Relaxed surfaces of BBe4PS4 (Pmn21)

Miller indices refer to the conventional cell with roughly a = 3.4 Å, b = 17.0 Å, c = 4.8 Å. A slab's termination, or an adsorbate's site, needn't be the most stable one. Unless it was free, the lattice is the bulk crystal's, which may come from another functional.

A (010) slab (2 B, 8 Be, 2 P and 8 S atoms), relaxed in r2SCAN:
20
Lattice="3.3778 0 0 0 4.803 0 0 0 29.0016" pbc="T T F"
S 1.689 3.531 6.713
Be 0 4.486 7.204
Be 1.689 2.408 8.484
S 0 1.189 8.576
S 1.689 3.575 10.265
Be 0 4.796 10.324
Be 1.689 2.468 12.046
S 0 1.196 12.057
B 0 0.138 13.741
P 1.689 3.803 13.735
P 0 1.402 15.267
B 1.689 2.54 15.26
S 1.689 3.598 16.945
Be 0 0.067 16.955
S 0 1.173 18.736
Be 1.689 2.394 18.677
S 1.689 3.59 20.425
Be 0 0.006 20.517
Be 1.689 2.085 21.798
S 0 1.129 22.288

A (152) slab (12 B, 48 Be, 12 P and 48 S atoms), relaxed in r2SCAN with the first 40 atoms held:
120
Lattice="8.2889 0 0 -2.8131 19.6888 0 0 0 22.3802" pbc="T T F"
S 0.627 6.034 10.217
Be -0.069 8.036 10.235
S 6.139 8.065 10.238
S 3.372 10.035 10.24
S 0.642 0.323 10.329
B 5.551 4.025 10.33
Be 2.74 6.004 10.265
Be 5.453 10.043 10.258
S 0.604 12.038 10.259
Be 2.684 12.023 10.264
Be -0.084 14.023 10.282
S 6.125 14.019 10.267
S 3.357 16.022 10.286
Be 5.438 16.002 10.288
S 0.588 17.993 10.286
Be 2.669 18.01 10.309
Be 2.755 0.296 10.379
B 0.03 2.215 10.421
P 3.515 3.999 10.375
P 6.283 2.189 10.465
S 6.163 5.061 11.915
S 3.386 7.092 11.936
Be 5.467 7.063 11.933
S 0.619 9.062 11.939
B 2.798 3.052 12.028
Be -0.013 5.031 11.964
Be 2.7 9.07 11.956
Be -0.069 11.05 11.962
S 6.14 11.065 11.958
S 3.372 13.046 11.965
Be 5.452 13.05 11.98
S 0.604 15.049 11.985
Be 2.685 15.029 11.987
S -2.165 17.02 11.984
Be -0.084 17.037 12.008
S 3.365 19.039 12.027
B 5.566 1.242 12.119
P 0.763 3.027 12.073
Be 5.478 19.012 12.077
P 3.531 1.216 12.163
S 0.574 0.266 6.737
S 6.175 7.956 6.718
S 3.381 9.991 6.702
S 0.597 12 6.71
S 6.109 14.003 6.724
S 3.332 15.984 6.729
S 0.554 17.996 6.748
S 6.093 2.302 6.847
P 0.721 5.788 6.97
P 3.447 4.028 7.104
Be 2.513 0.071 7.221
Be -0.173 7.692 7.225
Be 5.327 9.735 7.169
Be 2.539 11.767 7.173
Be -0.239 13.77 7.185
Be 5.273 15.773 7.2
Be 2.492 17.75 7.202
Be -0.184 2.049 7.288
B 5.351 3.867 7.498
B 2.567 5.705 7.471
Be 2.701 9.053 8.44
S 3.42 7.03 8.48
Be 5.549 7.011 8.479
S 0.633 9.055 8.517
Be -0.053 11.045 8.462
S 6.15 11.035 8.517
S 3.378 13.035 8.534
Be 5.463 13.031 8.467
S 0.606 15.029 8.546
Be 2.691 15.033 8.486
Be -0.079 17.023 8.499
Be 5.439 19.025 8.52
S 3.39 1.272 8.639
S -2.165 17.029 8.566
S 3.353 18.991 8.565
Be 5.501 1.275 8.66
B 0.02 4.959 8.657
P 6.294 4.996 8.701
P 0.735 3.142 8.811
B 2.738 3.115 8.773
S 3.426 4.109 13.617
B 0.077 2.104 13.716
P 6.356 2.104 13.732
Be 5.537 4.083 13.737
S 0.629 6.114 13.662
Be 2.717 6.095 13.702
Be -0.054 8.096 13.732
S 6.147 8.079 13.663
S 3.374 10.077 13.689
Be 5.462 10.077 13.736
S 0.603 12.075 13.7
S 6.123 14.073 13.726
S 3.355 16.048 13.711
Be 5.43 16.062 13.742
S 0.627 18.082 13.702
P 0.84 0.296 13.818
B 2.849 0.304 13.813
Be 2.69 12.075 13.756
Be -0.078 14.079 13.767
Be 2.725 18.054 13.82
B 5.538 0.916 14.994
Be 2.676 2.833 15.037
Be -0.22 4.836 14.992
Be 5.297 6.828 15.023
Be 2.516 8.803 15.031
Be -0.254 10.808 15.046
B 5.369 18.835 14.995
Be 5.254 12.797 15.06
Be 2.486 14.813 15.076
Be -0.243 16.875 15.074
S 0.651 3.041 15.376
P 3.652 1.031 15.483
S 6.141 5.072 15.493
S 3.351 7.023 15.476
S 0.578 9.033 15.5
S 6.092 11.02 15.505
S 3.312 13.027 15.523
S 0.537 15.067 15.521
S -2.215 17.149 15.467
P 3.563 19.007 15.592

A (100) slab (8 B, 32 Be, 8 P and 32 S atoms), relaxed in r2SCAN:
80
Lattice="4.803 0 0 0 17.0845 0 0 0 25.4623" pbc="T T F"
S 3.542 5.892 6.627
S 3.545 9.39 6.596
S 3.536 12.88 6.642
S 3.534 2.405 6.789
P 3.817 16.37 6.891
Be 2.62 7.652 7.066
Be 2.62 11.136 7.07
Be 2.607 4.187 7.179
Be 2.676 14.636 7.191
B 2.765 0.793 7.362
Be 4.699 9.408 8.345
Be 4.692 5.951 8.381
S 1.097 7.673 8.422
S 1.095 11.141 8.422
Be 4.691 12.883 8.375
Be 4.794 2.45 8.52
S 1.083 4.229 8.496
S 1.108 14.616 8.513
P 1.314 0.779 8.632
B 0.094 16.311 8.597
S 3.513 9.395 10.126
S 3.514 12.838 10.148
S 3.527 2.476 10.231
Be 2.311 4.218 10.221
S 3.513 5.945 10.154
Be 2.303 7.675 10.166
Be 2.306 11.122 10.156
Be 2.399 14.614 10.206
P 3.748 16.314 10.247
B 2.497 0.778 10.275
P 1.337 0.77 11.911
Be 0.002 2.468 11.907
S 1.104 4.248 11.908
Be 4.708 5.966 11.879
S 1.104 7.687 11.879
Be 4.703 9.409 11.855
S 1.106 11.134 11.866
Be 4.718 12.867 11.851
S 1.121 14.619 11.882
B 0.078 16.317 11.902
B 2.48 0.768 13.561
S 3.523 2.466 13.58
Be 2.317 4.217 13.612
S 3.507 5.951 13.596
Be 2.302 7.675 13.607
S 3.505 9.398 13.583
Be 2.307 11.118 13.583
S 3.505 12.836 13.554
Be 2.403 14.616 13.555
P 3.739 16.314 13.551
P 1.346 0.771 15.216
Be 4.712 12.866 15.241
S 1.126 14.609 15.232
B 0.096 16.306 15.188
Be 4.8 2.47 15.256
S 1.113 4.246 15.314
Be 4.708 5.963 15.306
S 1.112 7.689 15.336
Be 4.704 9.41 15.296
S 1.111 11.139 15.308
P 3.715 16.305 16.831
B 2.496 0.774 16.865
S 3.51 2.468 16.949
Be 2.392 14.634 16.942
S 3.496 5.943 17.04
S 3.498 9.412 17.041
S 3.485 12.856 16.966
Be 2.289 4.201 17.087
Be 2.297 7.676 17.117
Be 2.291 11.133 17.082
B 0.363 16.292 18.1
Be 0.274 2.448 18.271
Be 0.206 12.898 18.283
Be 0.219 5.949 18.392
Be 0.219 9.432 18.397
P 1.415 0.714 18.572
S 1.133 14.68 18.673
S 1.135 4.205 18.821
S 1.14 11.192 18.835
S 1.144 7.695 18.866
